Relaxed surfaces of SrIrO3 (Pnma)

Miller indices refer to the conventional cell with roughly a = 5.7 Å, b = 7.9 Å, c = 5.6 Å. A slab's termination, or an adsorbate's site, needn't be the most stable one. Unless it was free, the lattice is the bulk crystal's, which may come from another functional.

A (100) slab (8 Ir, 24 O and 8 Sr atoms, net moment 3.9 μB), relaxed in RPBE:
40
Lattice="5.6473 0 0 0 8.0013 0 0 0 26.3659" pbc="T T F"
O 1.218 4.148 7.616
O 1.218 7.854 7.616
Sr 2.481 2 8.393
Ir 5.311 4.024 8.593
O 4.948 6.001 8.567
Ir 5.311 7.978 8.593
O 0.019 2 8.712
Sr 2.434 6.001 9.015
O 4.008 0.28 10.003
O 4.008 3.72 10.003
O 1.47 4.226 10.696
O 1.47 7.775 10.696
Sr 0.178 2 11.345
O 3.495 6.001 11.486
Ir 3.063 4.011 11.773
Ir 3.063 7.991 11.773
O 2.605 2 11.955
Sr 0.258 6.001 11.964
O 4.837 0.306 12.904
O 4.837 3.695 12.904
O 2.013 4.307 13.462
O 2.013 7.695 13.462
Sr 3.082 2 14.402
O 5.429 6.001 14.411
Ir 0.239 0.01 14.593
Ir 0.239 3.99 14.593
O 0.671 2 14.88
Sr 3.002 6.001 15.021
O 4.293 0.226 15.67
O 4.293 3.775 15.67
O 1.185 4.281 16.363
O 1.185 7.721 16.363
Sr 5.258 2 17.351
O 2.843 6.001 17.654
Ir 2.487 0.023 17.773
O 2.125 2 17.799
Ir 2.487 3.977 17.773
Sr 5.305 6.001 17.973
O 4.042 0.147 18.75
O 4.042 3.853 18.75

A (100) slab with H added as an adsorbate (1 H, 16 Ir, 48 O and 16 Sr atoms, net moment 3.9 μB), relaxed in RPBE with the first 40 atoms held:
81
Lattice="5.6473 8.0013 0 -5.6473 8.0013 0 0 0 26.3659" pbc="T T F"
O 1.218 4.148 6.366
O -4.429 7.854 6.366
O 1.218 7.854 6.366
O 1.218 12.149 6.366
Sr -3.166 10.002 7.143
Sr 2.481 10.002 7.143
Ir -0.336 4.024 7.343
O -0.699 6.001 7.317
Ir -0.336 7.978 7.343
Ir 5.311 7.978 7.343
Ir -0.336 12.025 7.343
O -0.699 14.002 7.317
O 0.019 2 7.462
O 0.019 10.002 7.462
Sr -3.213 6.001 7.765
Sr 2.434 6.001 7.765
O -1.639 3.72 8.753
O -1.639 8.282 8.753
O 4.008 8.282 8.753
O -1.639 11.721 8.753
O 1.47 4.226 9.446
O -4.178 7.775 9.446
O 1.47 7.775 9.446
O 1.47 12.228 9.446
Sr 0.178 2 10.095
Sr 0.178 10.002 10.095
O -2.152 6.001 10.236
O 3.495 6.001 10.236
Ir -2.584 4.011 10.523
Ir -2.584 7.991 10.523
Ir 3.063 7.991 10.523
Ir -2.584 12.012 10.523
Sr 0.258 6.001 10.714
O -3.042 10.002 10.705
O 2.605 10.002 10.705
Sr 0.258 14.002 10.714
O -0.81 3.695 11.654
O -0.81 8.307 11.654
O 4.837 8.307 11.654
O -0.81 11.696 11.654
O 2.021 4.301 12.21
O -3.636 7.706 12.234
O 2.012 7.681 12.201
O 2.014 12.319 12.21
O -0.22 5.993 13.199
Sr -2.543 9.984 13.155
Sr 3.071 10.025 13.158
O -0.212 14.006 13.154
Ir 0.259 3.971 13.338
Ir 0.251 8.008 13.338
Ir 0.239 12 13.343
Ir -5.429 8.007 13.363
O 0.665 10.007 13.624
O 0.684 1.973 13.653
Sr -2.669 6.01 13.757
Sr 3.007 5.993 13.788
O -1.326 3.784 14.434
O 4.254 8.24 14.379
O -1.351 11.779 14.416
O -1.331 8.201 14.458
O 1.238 4.24 15.101
O 1.233 7.71 15.088
O 1.202 12.314 15.105
O -4.734 7.697 15.339
Sr -0.36 1.944 16.096
Sr -0.321 10.008 16.079
O 2.217 10.03 16.425
Ir 2.533 3.911 16.528
Sr -0.246 5.962 16.484
O 2.795 5.967 16.476
O -2.884 6.067 16.541
Ir -3.153 8.004 16.492
Ir 2.514 8.02 16.533
O -3.318 9.93 16.494
Ir 2.525 12.02 16.515
Sr -0.337 14.026 16.787
O -1.554 3.878 17.463
O -1.565 11.84 17.526
O -1.361 8.106 17.592
O 4.027 8.157 17.565
H -1.563 8.207 18.535

A (100) slab (16 Ir, 48 O and 16 Sr atoms, net moment 7.8 μB), relaxed in RPBE with the first 40 atoms held:
80
Lattice="5.6473 8.0013 0 -5.6473 8.0013 0 0 0 26.3659" pbc="T T F"
O 1.218 4.148 6.366
O -4.429 7.854 6.366
O 1.218 7.854 6.366
O 1.218 12.149 6.366
Sr -3.166 10.002 7.143
Sr 2.481 10.002 7.143
Ir -0.336 4.024 7.343
O -0.699 6.001 7.317
Ir -0.336 7.978 7.343
Ir 5.311 7.978 7.343
Ir -0.336 12.025 7.343
O -0.699 14.002 7.317
O 0.019 2 7.462
O 0.019 10.002 7.462
Sr -3.213 6.001 7.765
Sr 2.434 6.001 7.765
O -1.639 3.72 8.753
O -1.639 8.282 8.753
O 4.008 8.282 8.753
O -1.639 11.721 8.753
O 1.47 4.226 9.446
O -4.178 7.775 9.446
O 1.47 7.775 9.446
O 1.47 12.228 9.446
Sr 0.178 2 10.095
Sr 0.178 10.002 10.095
O -2.152 6.001 10.236
O 3.495 6.001 10.236
Ir -2.584 4.011 10.523
Ir -2.584 7.991 10.523
Ir 3.063 7.991 10.523
Ir -2.584 12.012 10.523
Sr 0.258 6.001 10.714
O -3.042 10.002 10.705
O 2.605 10.002 10.705
Sr 0.258 14.002 10.714
O -0.81 3.695 11.654
O -0.81 8.307 11.654
O 4.837 8.307 11.654
O -0.81 11.696 11.654
O 2.015 4.307 12.212
O -3.635 7.697 12.212
O 2.015 7.695 12.213
O 2.013 12.311 12.211
O -0.216 6.002 13.164
Sr -2.562 10 13.152
Sr 3.084 10.004 13.151
O -0.218 14.002 13.157
Ir 0.243 3.99 13.343
Ir -5.407 8.01 13.344
Ir 0.244 8.011 13.342
Ir 0.24 11.992 13.343
O 0.674 1.999 13.629
O 0.673 10.002 13.628
Sr -2.643 6.002 13.771
Sr 3.005 5.999 13.775
O -1.351 3.777 14.42
O -1.349 8.225 14.42
O 4.296 8.23 14.417
O -1.353 11.775 14.418
O 1.191 4.281 15.111
O -4.461 7.714 15.113
O 1.191 7.718 15.113
O 1.186 12.281 15.11
Sr -0.387 2.002 16.101
Sr -0.382 10.001 16.099
O -2.808 6.003 16.411
O 2.843 6 16.417
Ir 2.491 3.977 16.524
Ir -3.159 8.027 16.522
Ir 2.494 8.024 16.523
O -3.518 10.001 16.542
O 2.137 10.001 16.539
Ir 2.489 11.982 16.52
Sr -0.342 6.002 16.711
Sr -0.339 14.002 16.739
O -1.602 3.857 17.493
O 4.05 8.146 17.501
O -1.602 8.15 17.496
O -1.603 11.851 17.503

A (100) slab with CH3 added as an adsorbate (1 C, 3 H, 16 Ir, 48 O and 16 Sr atoms, net moment 4 μB), relaxed in RPBE with the first 40 atoms held:
84
Lattice="5.6473 8.0013 0 -5.6473 8.0013 0 0 0 26.3659" pbc="T T F"
O 1.218 4.148 6.366
O -4.429 7.854 6.366
O 1.218 7.854 6.366
O 1.218 12.149 6.366
Sr -3.166 10.002 7.143
Sr 2.481 10.002 7.143
Ir -0.336 4.024 7.343
O -0.699 6.001 7.317
Ir -0.336 7.978 7.343
Ir 5.311 7.978 7.343
Ir -0.336 12.025 7.343
O -0.699 14.002 7.317
O 0.019 2 7.462
O 0.019 10.002 7.462
Sr -3.213 6.001 7.765
Sr 2.434 6.001 7.765
O -1.639 3.72 8.753
O -1.639 8.282 8.753
O 4.008 8.282 8.753
O -1.639 11.721 8.753
O 1.47 4.226 9.446
O -4.178 7.775 9.446
O 1.47 7.775 9.446
O 1.47 12.228 9.446
Sr 0.178 2 10.095
Sr 0.178 10.002 10.095
O -2.152 6.001 10.236
O 3.495 6.001 10.236
Ir -2.584 4.011 10.523
Ir -2.584 7.991 10.523
Ir 3.063 7.991 10.523
Ir -2.584 12.012 10.523
Sr 0.258 6.001 10.714
O -3.042 10.002 10.705
O 2.605 10.002 10.705
Sr 0.258 14.002 10.714
O -0.81 3.695 11.654
O -0.81 8.307 11.654
O 4.837 8.307 11.654
O -0.81 11.696 11.654
O 2.021 4.302 12.209
O -3.637 7.707 12.233
O 2.013 7.677 12.199
O 2.014 12.319 12.211
O -0.224 5.993 13.214
Sr -2.541 9.98 13.155
Sr 3.072 10.029 13.16
O -0.21 14.007 13.156
Ir 0.261 3.97 13.336
Ir 0.254 8.01 13.336
Ir 0.239 11.999 13.344
Ir -5.428 8.01 13.362
O 0.684 1.974 13.648
O 0.664 10.009 13.621
Sr -2.685 6.013 13.759
Sr 3.01 5.993 13.784
O -1.324 3.79 14.439
O 4.254 8.241 14.379
O -1.352 11.776 14.415
O -1.328 8.193 14.466
O 1.242 4.235 15.099
O 1.238 7.721 15.084
O 1.196 12.316 15.112
O -4.72 7.699 15.328
Sr -0.357 1.945 16.097
Sr -0.322 10.004 16.075
Sr -0.261 5.967 16.417
O 2.221 10.034 16.424
Ir 2.536 3.914 16.528
O 2.801 5.969 16.463
Ir -3.147 8.008 16.506
Ir 2.516 8.019 16.531
O -3.315 9.931 16.505
Ir 2.524 12.021 16.521
O -2.9 6.066 16.556
Sr -0.329 14.028 16.774
O -1.552 3.88 17.463
O -1.561 11.843 17.525
O -1.388 8.107 17.616
O 4.029 8.156 17.562
C -1.479 8.198 19.048
H -1.993 9.124 19.353
H -2.023 7.337 19.473
H -0.459 8.211 19.47

A (100) slab with O added as an adsorbate (8 Ir, 25 O and 8 Sr atoms, net moment 2 μB), relaxed in RPBE with the first 28 atoms held:
41
Lattice="5.6473 0 0 0 8.0013 0 0 0 26.3659" pbc="T T F"
O 1.219 4.147 6.366
O 1.219 7.855 6.366
Sr 2.483 2 7.143
Ir 5.312 4.024 7.342
O 4.947 6.001 7.312
Ir 5.312 7.978 7.342
O 0.021 2 7.466
Sr 2.435 6.001 7.766
O 4.008 0.279 8.752
O 4.008 3.722 8.752
O 1.469 4.227 9.447
O 1.469 7.775 9.447
Sr 0.178 2 10.095
O 3.495 6.001 10.236
Ir 3.062 4.011 10.523
Ir 3.062 7.991 10.523
O 2.605 2 10.703
Sr 0.258 6.001 10.715
O 4.836 0.305 11.653
O 4.836 3.695 11.653
O 2.012 4.306 12.213
O 2.012 7.696 12.213
Sr 3.082 2 13.151
O 5.429 6.001 13.162
Ir 0.238 0.011 13.343
Ir 0.238 3.99 13.343
O 0.671 2 13.63
Sr 3.001 6.001 13.771
O 4.31 3.76 14.4
O 4.264 0.245 14.467
O 1.277 7.541 15.002
O 1.236 4.285 15.075
Sr 5.36 2.009 16.146
O 2.297 2.021 16.241
O 2.927 5.991 16.44
Ir 2.495 0.009 16.52
Ir 2.55 3.99 16.474
Sr 5.407 6.031 16.863
O 4.155 0.183 17.291
O 4.062 3.826 17.49
O 1.22 7.901 17.8

A (100) slab with Cl added as an adsorbate (1 Cl, 8 Ir, 24 O and 8 Sr atoms, net moment 4.9 μB), relaxed in RPBE with the first 28 atoms held:
41
Lattice="5.6473 0 0 0 8.0013 0 0 0 26.3659" pbc="T T F"
O 1.219 4.147 6.366
O 1.219 7.855 6.366
Sr 2.483 2 7.143
Ir 5.312 4.024 7.342
O 4.947 6.001 7.312
Ir 5.312 7.978 7.342
O 0.021 2 7.466
Sr 2.435 6.001 7.766
O 4.008 0.279 8.752
O 4.008 3.722 8.752
O 1.469 4.227 9.447
O 1.469 7.775 9.447
Sr 0.178 2 10.095
O 3.495 6.001 10.236
Ir 3.062 4.011 10.523
Ir 3.062 7.991 10.523
O 2.605 2 10.703
Sr 0.258 6.001 10.715
O 4.836 0.305 11.653
O 4.836 3.695 11.653
O 2.012 4.306 12.213
O 2.012 7.696 12.213
Sr 3.082 2 13.151
O 5.429 6.001 13.162
Ir 0.238 0.011 13.343
Ir 0.238 3.99 13.343
O 0.671 2 13.63
Sr 3.001 6.001 13.771
O 4.333 0.27 14.37
O 4.123 3.732 14.496
O 1.274 4.292 15.09
O 1.295 7.655 15.118
O 2.541 1.931 16.14
Sr 5.631 1.965 16.115
Ir 2.93 3.954 16.265
O 3.212 5.996 16.285
Ir 2.795 7.989 16.412
Sr 0.026 5.985 16.81
O 4.478 3.8 17.278
O 4.322 0.15 17.424
Cl 1.695 4.052 18.291

A (100) slab (8 Ir, 24 O and 8 Sr atoms, net moment 3.7 μB), relaxed in RPBE with the first 28 atoms held:
40
Lattice="5.6473 0 0 0 8.0013 0 0 0 26.3659" pbc="T T F"
O 1.219 4.147 6.366
O 1.219 7.855 6.366
Sr 2.483 2 7.143
Ir 5.312 4.024 7.342
O 4.947 6.001 7.312
Ir 5.312 7.978 7.342
O 0.021 2 7.466
Sr 2.435 6.001 7.766
O 4.008 0.279 8.752
O 4.008 3.722 8.752
O 1.469 4.227 9.447
O 1.469 7.775 9.447
Sr 0.178 2 10.095
O 3.495 6.001 10.236
Ir 3.062 4.011 10.523
Ir 3.062 7.991 10.523
O 2.605 2 10.703
Sr 0.258 6.001 10.715
O 4.836 0.305 11.653
O 4.836 3.695 11.653
O 2.012 4.306 12.213
O 2.012 7.696 12.213
Sr 3.082 2 13.151
O 5.429 6.001 13.162
Ir 0.238 0.011 13.343
Ir 0.238 3.99 13.343
O 0.671 2 13.63
Sr 3.001 6.001 13.771
O 4.292 0.224 14.419
O 4.291 3.777 14.419
O 1.182 4.281 15.11
O 1.184 7.72 15.109
Sr 5.252 1.998 16.104
O 2.832 5.999 16.415
Ir 2.48 0.02 16.523
O 2.118 1.999 16.544
Ir 2.479 3.977 16.522
Sr 5.296 5.999 16.724
O 4.034 0.146 17.5
O 4.033 3.851 17.5
